Relaxed surfaces of PtN2 (Pa-3)

Miller indices refer to the conventional cell with roughly a = 4.8 Å. A slab's termination, or an adsorbate's site, needn't be the most stable one. Unless it was free, the lattice is the bulk crystal's, which may come from another functional.

A (201) slab (40 N and 20 Pt atoms), relaxed in r2SCAN+rVV10 with the first 27 atoms held:
60
Lattice="4.8084 0 0 0 10.7519 0 0 0 26.7801" pbc="T T F"
N 0.41 0.892 11.044
N 2.814 9.86 11.069
N 1.994 7.001 11.411
Pt 2.404 1.075 11.594
Pt 0 6.451 11.594
N 2.814 5.901 11.777
N 4.399 1.258 12.144
N 1.994 3.042 12.119
N 0.41 9.151 12.486
Pt 0 3.226 12.669
Pt 2.404 8.602 12.669
N 4.399 8.052 12.852
N 2.814 3.409 13.219
N 0.41 5.193 13.195
N 1.994 0.55 13.561
Pt 0 0 13.744
Pt 2.404 5.376 13.744
N 2.814 10.202 13.928
N 4.399 5.559 14.294
N 1.994 7.343 14.27
N 0.41 2.7 14.636
Pt 2.404 2.15 14.82
Pt 0 7.526 14.82
N 4.399 1.601 15.003
N 0.41 9.494 15.345
N 2.814 7.71 15.369
N 1.994 4.85 15.712
N 4.406 0.321 7.326
N 2.004 9.519 7.444
Pt 2.447 0.737 7.479
N 0.487 1.186 7.511
N 2.871 8.699 7.804
Pt 0.029 9.158 7.756
N 2.883 2.554 8.181
Pt 0.032 2.88 8.465
N 1.999 3.282 8.678
N 0.427 7.508 8.892
Pt 2.384 7.57 9.455
N 4.392 4.353 9.72
N 4.432 7.656 9.959
Pt 2.451 4.634 10.107
N 2.012 9.571 10.065
N 0.477 4.962 10.332
Pt 0.025 9.669 10.529
Pt 4.772 4.277 15.922
N 2.762 3.839 16.027
Pt 2.432 9.578 16.012
N 4.4 9.807 16.376
N 0.52 7.067 16.763
Pt 2.487 6.847 17.133
N 1.92 0.299 17.277
Pt 4.76 0.593 17.59
N 4.449 6.734 17.56
N 2.794 0.923 17.921
N 0.315 2.233 18.634
Pt 4.559 5.001 18.638
N 2.57 5.471 18.61
Pt 2.259 2.67 18.728
N 4.22 3.063 18.915
N 1.713 4.605 18.851

A (100) slab (24 N and 12 Pt atoms), relaxed in r2SCAN+rVV10:
36
Lattice="4.8084 0 0 0 4.8084 0 0 0 27.0605" pbc="T T F"
N 2.001 1.995 7.106
N 0.404 4.4 7.106
Pt 2.366 0.035 7.494
Pt 0.039 2.44 7.494
N 4.424 0.397 7.834
N 2.789 2.801 7.834
N 1.996 0.405 9.507
N 0.409 2.809 9.507
Pt 4.793 0.01 9.879
Pt 2.42 2.414 9.879
N 4.404 1.996 10.289
N 2.809 4.4 10.289
N 1.997 1.986 11.929
N 0.407 4.39 11.929
Pt 0.008 2.4 12.326
Pt 2.396 4.804 12.326
N 4.404 0.394 12.731
N 2.809 2.798 12.731
N 2 0.394 14.329
N 0.405 2.798 14.329
Pt 2.412 2.4 14.734
Pt 4.801 4.804 14.734
N 4.402 1.986 15.132
N 2.811 4.39 15.132
N 1.999 1.996 16.772
N 0.405 4.4 16.772
Pt 2.389 0.01 17.181
Pt 0.016 2.414 17.181
N 4.4 0.405 17.553
N 2.813 2.809 17.553
N 2.02 0.397 19.226
N 0.385 2.801 19.226
Pt 4.77 0.035 19.567
Pt 2.443 2.44 19.567
N 4.405 1.995 19.954
N 2.808 4.4 19.954

A (302) slab (64 N and 32 Pt atoms), relaxed in r2SCAN+rVV10 with the first 42 atoms held:
96
Lattice="4.8084 0 0 0 17.337 0 0 0 27.5712" pbc="T T F"
N 4.399 2.766 11.338
N 1.994 8.555 11.323
N 2.814 11.434 11.338
N 0.41 17.223 11.323
Pt 2.404 0 11.891
Pt 0 8.668 11.891
N 1.994 5.903 12.444
N 0.41 14.571 12.444
N 4.399 0.114 12.459
N 2.814 8.782 12.459
Pt 0 5.334 12.558
Pt 2.404 14.003 12.558
N 1.994 1.887 12.657
N 2.814 4.766 12.672
N 0.41 10.555 12.657
N 4.399 13.435 12.672
Pt 0 2 13.225
Pt 2.404 10.669 13.225
N 2.814 2.114 13.793
N 0.41 7.903 13.778
N 4.399 10.783 13.793
N 1.994 16.572 13.778
Pt 2.404 7.335 13.892
Pt 0 16.003 13.892
N 0.41 3.887 13.99
N 4.399 6.767 14.005
N 1.994 12.556 13.99
N 2.814 15.435 14.005
Pt 2.404 4.001 14.559
Pt 0 12.669 14.559
N 0.41 1.235 15.112
N 4.399 4.114 15.127
N 1.994 9.903 15.112
N 2.814 12.783 15.127
Pt 2.404 0.667 15.225
Pt 0 9.335 15.225
N 4.399 0.099 15.339
N 1.994 5.888 15.324
N 2.814 8.767 15.339
N 0.41 14.556 15.324
Pt 0 6.001 15.892
Pt 2.404 14.67 15.892
N 1.961 15.476 7.445
N 4.345 17.053 7.619
N 2.832 14.621 7.705
Pt 4.802 15.084 7.715
Pt 2.386 0.061 7.896
N 0.412 0.516 8.018
N 2.011 8.459 8.582
Pt 0.025 7.99 8.717
N 0.419 13.338 8.667
N 2.836 7.543 8.811
N 2.816 1.595 9.071
Pt 2.379 13.327 9.223
Pt 4.771 1.786 9.494
N 1.919 2.194 9.692
N 0.457 10.603 9.746
N 4.426 13.353 9.731
Pt 2.424 10.123 9.811
N 0.397 6.466 10.007
N 4.465 9.581 9.976
N 1.983 15.271 10.084
Pt 2.368 6.505 10.529
Pt 0.003 15.308 10.546
N 4.401 6.698 11.047
N 2.006 12.555 11.104
N 2.781 15.431 11.108
Pt 2.373 3.465 11.172
N 0.347 3.871 11.179
Pt 0.017 11.989 11.212
N 4.364 14.787 16.347
N 2.831 6.158 16.431
N 2.03 3.093 16.458
N 0.439 11.942 16.483
N 2.806 2.089 16.636
Pt 0.002 2.57 16.595
N 4.461 10.908 16.614
Pt 2.416 11.459 16.573
N 0.379 7.906 16.739
Pt 2.415 7.957 17.273
N 1.89 15.8 17.485
N 0.54 5.281 17.741
N 4.395 8.087 17.81
Pt 4.735 16.065 17.819
Pt 2.505 5.015 18.055
N 1.914 9.678 18.237
N 2.769 16.331 18.205
N 4.465 4.832 18.475
Pt 4.681 10.006 18.487
N 2.745 10.46 18.735
N 0.299 0.222 19.069
Pt 2.245 0.65 19.205
Pt 4.559 2.985 19.349
N 4.208 1.024 19.432
N 2.576 3.456 19.365
N 1.717 2.571 19.511

A (320) slab (64 N and 32 Pt atoms), relaxed in r2SCAN+rVV10 with the first 44 atoms held:
96
Lattice="4.8084 0 0 0 17.337 0 0 0 27.5712" pbc="T T F"
N 2.814 8.555 11.58
N 2.814 11.434 11.565
Pt 2.404 3.334 11.679
Pt 0 12.003 11.679
N 1.994 12.571 11.793
N 1.994 15.45 11.778
N 4.399 3.22 12.247
N 4.399 6.1 12.232
Pt 2.404 6.668 12.346
Pt 0 15.337 12.346
N 0.41 10.116 12.444
N 0.41 7.236 12.459
N 2.814 0.765 12.899
N 2.814 15.223 12.914
Pt 0 1.334 13.013
Pt 2.404 10.002 13.013
N 1.994 1.902 13.126
N 1.994 4.781 13.111
N 4.399 9.888 13.581
N 4.399 12.768 13.566
Pt 0 4.668 13.679
Pt 2.404 13.336 13.679
N 0.41 13.904 13.793
N 0.41 16.784 13.778
N 2.814 4.554 14.248
N 2.814 7.433 14.233
Pt 0 8.002 14.346
Pt 2.404 16.67 14.346
N 1.994 11.449 14.445
N 1.994 8.57 14.46
N 4.399 2.099 14.899
N 4.399 16.557 14.914
Pt 2.404 2.667 15.013
Pt 0 11.336 15.013
N 0.41 3.235 15.127
N 0.41 6.115 15.112
N 2.814 11.222 15.581
N 2.814 14.102 15.566
Pt 2.404 6.001 15.68
Pt 0 14.67 15.68
N 1.994 0.78 15.778
N 1.994 15.238 15.794
N 4.399 5.888 16.248
N 4.399 8.767 16.233
N 0.254 17.199 7.964
N 2.154 15.565 8.072
Pt 2.222 0.261 8.235
N 4.203 0.688 8.313
Pt 0.181 15.242 8.415
N 0.369 6.974 8.692
N 3.025 14.9 8.655
N 1.94 2.043 9.126
Pt 2.307 7.304 9.121
N 4.35 7.475 9.483
Pt 4.775 2.108 9.649
N 0.509 13.859 9.78
N 2.745 1.964 10.204
N 2.856 4.74 10.189
Pt 0.022 5.229 10.279
Pt 2.465 13.834 10.269
N 2.061 5.745 10.461
N 2.02 8.799 10.49
N 4.463 13.828 10.803
N 4.395 16.807 10.924
Pt 2.427 0.028 10.984
Pt 0.027 8.723 11.015
N 0.369 0.492 11.123
N 0.414 3.438 11.113
Pt 2.41 9.337 16.346
Pt 4.775 0.752 16.388
N 0.404 9.881 16.454
N 0.408 12.792 16.498
N 2.786 0.565 16.855
N 2.845 3.37 16.906
Pt 0.015 3.8 17.043
Pt 2.408 12.684 17.04
N 2.055 4.397 17.091
N 1.998 7.487 17.201
N 4.426 12.574 17.576
N 4.439 15.575 17.59
Pt 4.775 7.456 17.749
Pt 2.392 16.101 17.652
N 0.428 16.616 17.78
N 2.855 10.055 18.239
N 2.799 7.292 18.257
Pt 0.017 10.46 18.382
N 2.063 11.079 18.432
N 2.007 14.181 18.519
N 4.412 4.904 18.807
Pt 2.434 5.392 18.859
N 0.433 5.835 18.929
Pt 4.767 14.107 19.046
N 2.794 14.02 19.562
N 4.408 11.559 20.122
Pt 2.421 12.052 20.21
N 0.427 12.483 20.299

A (100) slab (40 N and 20 Pt atoms), relaxed in r2SCAN+rVV10 with the first 24 atoms held:
60
Lattice="4.8084 0 0 0 4.8084 0 0 0 36.6773" pbc="T T F"
N 1.994 0.41 14.323
N 0.41 2.814 14.323
Pt 0 0 14.732
Pt 2.404 2.404 14.732
N 4.399 1.994 15.142
N 2.814 4.399 15.142
N 1.994 1.994 16.727
N 0.41 4.399 16.727
Pt 2.404 0 17.137
Pt 0 2.404 17.137
N 4.399 0.41 17.546
N 2.814 2.814 17.546
N 1.994 0.41 19.131
N 0.41 2.814 19.131
Pt 0 0 19.541
Pt 2.404 2.404 19.541
N 4.399 1.994 19.951
N 2.814 4.399 19.951
N 1.994 1.994 21.535
N 0.41 4.399 21.535
Pt 2.404 0 21.945
Pt 0 2.404 21.945
N 4.399 0.41 22.355
N 2.814 2.814 22.355
N 2.001 2.012 7.115
N 0.403 4.416 7.115
Pt 2.365 0.053 7.507
Pt 0.039 2.458 7.507
N 4.423 0.414 7.848
N 2.79 2.818 7.848
N 1.994 0.42 9.512
N 0.41 2.824 9.512
Pt 4.793 0.024 9.886
Pt 2.42 2.428 9.886
N 4.402 2.008 10.298
N 2.811 4.413 10.298
N 1.996 1.998 11.928
N 0.408 4.402 11.928
Pt 2.398 0.007 12.327
Pt 0.006 2.411 12.327
N 4.402 0.409 12.736
N 2.81 2.813 12.736
N 1.998 0.409 23.942
N 0.406 2.813 23.942
Pt 4.803 0.007 24.35
Pt 2.41 2.411 24.35
N 4.4 1.998 24.749
N 2.812 4.402 24.749
N 1.998 2.008 26.379
N 0.407 4.413 26.379
Pt 2.389 0.024 26.791
Pt 0.015 2.428 26.791
N 4.399 0.42 27.165
N 2.814 2.824 27.165
N 2.019 0.414 28.829
N 0.386 2.818 28.829
Pt 4.769 0.053 29.171
Pt 2.444 2.458 29.171
N 4.406 2.012 29.563
N 2.807 4.416 29.563
